Relaxed crystal structures

CrFeB2 (Amm2), relaxed in r2SCAN:
{"group": "Amm2", "cell": {"a": 2.948, "b": 2.923, "c": 7.63}, "sites": [["Cr", "2a", 0, 0, 0.146], ["B", "2a", 0, 0, 0.435], ["Fe", "2b", 0.5, 0, 0.8596], ["B", "2b", 0.5, 0, 0.5708]]}
